Relaxed structures: P4/nmm PrSF(001) on Pm-3m SrTiO3(110)

4 cells of PrSF(001) on 3 of SrTiO3(110), with [110] along [1-10]; the film is strained by +4.2% and −1.8% in the plane and −1.2% along its normal. The learned potential PET-MAD placed the film on the substrate, for up to three pairs of terminations. DFT then relaxed up to 6 Å on each side of the interface, with the rest of the substrate held and the rest of the film rigid, and the same atoms of each slab alone.

The interface (24 F, 63 O, 24 Pr, 24 S, 21 Sr and 21 Ti atoms), relaxed in r2SCAN+rVV10:
177
Lattice="0 5.5182 0 -11.7059 0 0 0 0 53.76" pbc="T T F"
O -9.752 4.438 7.38
O -5.85 4.438 7.38
O -1.948 4.438 7.38
O -11.704 2.602 8.285
O -7.802 2.602 8.285
O -3.9 2.602 8.285
Ti -9.754 3.034 8.408
Ti -5.852 3.034 8.408
Ti -1.95 3.034 8.408
Sr -11.704 0.075 8.462
Sr -7.802 0.075 8.462
Sr -3.901 0.075 8.462
O -9.754 1.203 9.698
O -5.852 1.203 9.698
O -1.95 1.203 9.698
O -9.755 3.964 9.959
O -5.854 3.964 9.959
O -1.952 3.964 9.959
Ti -9.753 0.065 11.186
Ti -5.851 0.065 11.186
Ti -1.949 0.065 11.186
Sr -11.705 2.793 11.232
Sr -7.803 2.793 11.232
Sr -3.901 2.793 11.232
O -7.804 5.502 11.193
O -3.902 5.502 11.193
O 0 5.502 11.193
O -9.755 1.38 12.578
O -5.853 1.38 12.578
O -1.951 1.38 12.578
O -9.755 4.139 12.578
O -5.853 4.139 12.578
O -1.951 4.139 12.578
Sr -7.804 0 13.958
Sr -3.902 0 13.958
Sr 0 0 13.958
Ti -9.755 2.759 13.958
O -7.804 2.759 13.958
Ti -5.853 2.759 13.958
O -3.902 2.759 13.958
Ti -1.951 2.759 13.958
O 0 2.759 13.958
O -9.755 1.38 15.338
O -5.853 1.38 15.338
O -1.951 1.38 15.338
O -9.755 4.139 15.338
O -5.853 4.139 15.338
O -1.951 4.139 15.338
Ti -9.755 0 16.717
O -7.804 0 16.717
Ti -5.853 0 16.717
O -3.902 0 16.717
Ti -1.951 0 16.717
O 0 0 16.717
Sr -7.804 2.759 16.717
Sr -3.902 2.759 16.717
Sr 0 2.759 16.717
O -9.755 1.38 18.097
O -5.853 1.38 18.097
O -1.951 1.38 18.097
O -9.755 4.139 18.097
O -5.853 4.139 18.097
O -1.951 4.139 18.097
Sr -7.804 0 19.476
Sr -3.902 0 19.476
Sr 0 0 19.476
Ti -9.755 2.759 19.476
O -7.804 2.759 19.476
Ti -5.853 2.759 19.476
O -3.902 2.759 19.476
Ti -1.951 2.759 19.476
O 0 2.759 19.476
O -5.851 1.293 20.761
O -9.752 4.156 20.818
O -1.95 4.156 20.818
O -9.729 1.409 20.912
O -1.974 1.41 20.911
O -5.851 4.066 20.934
O -11.703 0.051 22.153
Sr -0.007 2.737 22.182
Sr -7.859 2.773 22.182
Sr -3.865 2.779 22.179
Ti -5.863 5.515 22.216
Ti -9.787 0.026 22.265
Ti -1.938 0.03 22.266
O -7.819 5.476 22.256
O -3.878 5.482 22.256
O -5.852 1.596 23.369
O -9.956 3.966 23.511
O -1.747 3.97 23.511
O -9.775 1.185 23.78
O -1.913 1.187 23.779
O -5.843 4.421 23.781
O -7.786 2.799 24.734
O -3.9 2.79 24.728
Ti -5.893 2.729 24.845
Sr -7.751 0.096 24.933
Sr -3.97 0.114 24.933
Ti -9.756 2.905 25.02
Ti -2.033 2.917 25.01
Sr -0.011 5.478 25.039
O -11.678 2.568 25.316
O -5.848 1.392 26.079
O -9.474 4.325 26.099
O -2.232 4.342 26.097
S -5.85 4.244 27.281
S -9 1.59 27.411
S -2.689 1.597 27.409
S -11.703 4.479 27.952
Pr -5.852 1.568 28.34
Pr -8.87 4.348 28.37
Pr -2.829 4.353 28.372
Pr -11.7 1.667 28.624
F -7.297 0.213 29.877
F -4.401 0.215 29.875
F -7.309 2.969 29.902
F -4.391 2.97 29.901
F -10.151 0.298 30.074
F -1.549 0.3 30.073
F -10.17 2.99 30.053
F -1.529 2.991 30.054
Pr -11.703 4.401 31.541
Pr -5.85 4.37 31.49
Pr -8.733 1.623 31.567
Pr -2.966 1.624 31.566
S -11.703 1.624 32.378
S -5.85 1.624 32.378
S -8.777 4.383 32.378
S -2.924 4.383 32.378
S -8.775 1.623 34.446
S -2.922 1.623 34.446
S -11.701 4.383 34.446
S -5.848 4.383 34.446
Pr -11.703 1.622 35.277
Pr -5.85 1.622 35.277
Pr -8.777 4.381 35.277
Pr -2.924 4.381 35.277
F -10.241 0.244 36.837
F -7.314 0.243 36.835
F -4.388 0.244 36.837
F -1.461 0.243 36.835
F -10.24 3.002 36.835
F -7.314 3.003 36.837
F -4.387 3.002 36.835
F -1.461 3.003 36.837
Pr -8.776 1.624 38.395
Pr -2.923 1.624 38.395
Pr -11.702 4.383 38.395
Pr -5.849 4.383 38.395
S -11.703 1.624 39.226
S -5.85 1.624 39.226
S -8.777 4.383 39.226
S -2.924 4.383 39.226
S -8.775 1.623 41.294
S -2.922 1.623 41.294
S -11.701 4.383 41.294
S -5.848 4.383 41.294
Pr -5.854 1.621 42.145
Pr -0.001 1.621 42.145
Pr -8.781 4.38 42.145
Pr -2.928 4.38 42.145
F -10.237 0.24 43.753
F -7.315 0.243 43.752
F -4.384 0.24 43.753
F -1.462 0.243 43.752
F -10.241 3.002 43.752
F -7.31 2.999 43.753
F -4.388 3.002 43.752
F -1.457 2.999 43.753
Pr -8.777 1.619 45.373
Pr -2.925 1.619 45.373
Pr -11.704 4.378 45.373
Pr -5.851 4.378 45.373
S -5.853 1.623 46.288
S 0.001 1.623 46.288
S -8.779 4.383 46.288
S -2.926 4.383 46.288

The strained slab of P4/nmm PrSF(001) alone (24 F, 24 Pr and 24 S atoms), relaxed in r2SCAN+rVV10:
72
Lattice="0 5.5182 0 -11.7059 0 0 0 0 32" pbc="T T F"
S -8.781 1.626 6.666
S -2.929 1.626 6.666
S -5.855 4.385 6.666
S -0.002 4.385 6.666
Pr -5.855 1.626 7.585
Pr -0.002 1.626 7.585
Pr -8.781 4.385 7.585
Pr -2.928 4.385 7.585
F -10.244 0.247 9.152
F -7.318 0.246 9.152
F -4.391 0.247 9.152
F -1.465 0.246 9.152
F -10.244 3.005 9.152
F -7.317 3.006 9.152
F -4.391 3.005 9.152
F -1.464 3.006 9.152
Pr -8.78 1.626 10.707
Pr -2.927 1.626 10.707
Pr -5.854 4.385 10.707
Pr -0.001 4.385 10.707
S -5.854 1.626 11.544
S -0.001 1.626 11.544
S -8.78 4.385 11.544
S -2.927 4.385 11.544
S -8.778 1.625 13.612
S -2.925 1.625 13.612
S -5.852 4.385 13.612
S 0.001 4.385 13.612
Pr -5.854 1.624 14.443
Pr -0.001 1.624 14.443
Pr -8.78 4.383 14.443
Pr -2.927 4.383 14.443
F -10.244 0.246 16.003
F -7.317 0.245 16.001
F -4.391 0.246 16.003
F -1.464 0.245 16.001
F -10.244 3.005 16.001
F -7.318 3.005 16.003
F -4.391 3.005 16.001
F -1.465 3.005 16.003
Pr -8.78 1.626 17.561
Pr -2.927 1.626 17.561
Pr -5.853 4.385 17.561
Pr 0 4.385 17.561
S -5.854 1.626 18.392
S -0.001 1.626 18.392
S -8.78 4.385 18.392
S -2.927 4.385 18.392
S -8.778 1.625 20.46
S -2.925 1.625 20.46
S -5.852 4.385 20.46
S 0.001 4.385 20.46
Pr -5.858 1.623 21.311
Pr -0.005 1.623 21.311
Pr -8.784 4.382 21.311
Pr -2.931 4.382 21.311
F -10.24 0.242 22.919
F -7.319 0.245 22.919
F -4.387 0.242 22.919
F -1.466 0.245 22.919
F -10.245 3.004 22.919
F -7.314 3.001 22.919
F -4.392 3.004 22.919
F -1.461 3.001 22.919
Pr -8.781 1.621 24.54
Pr -2.928 1.621 24.54
Pr -5.855 4.38 24.54
Pr -0.002 4.38 24.54
S -5.856 1.625 25.454
S -0.003 1.625 25.454
S -8.783 4.385 25.454
S -2.93 4.385 25.454
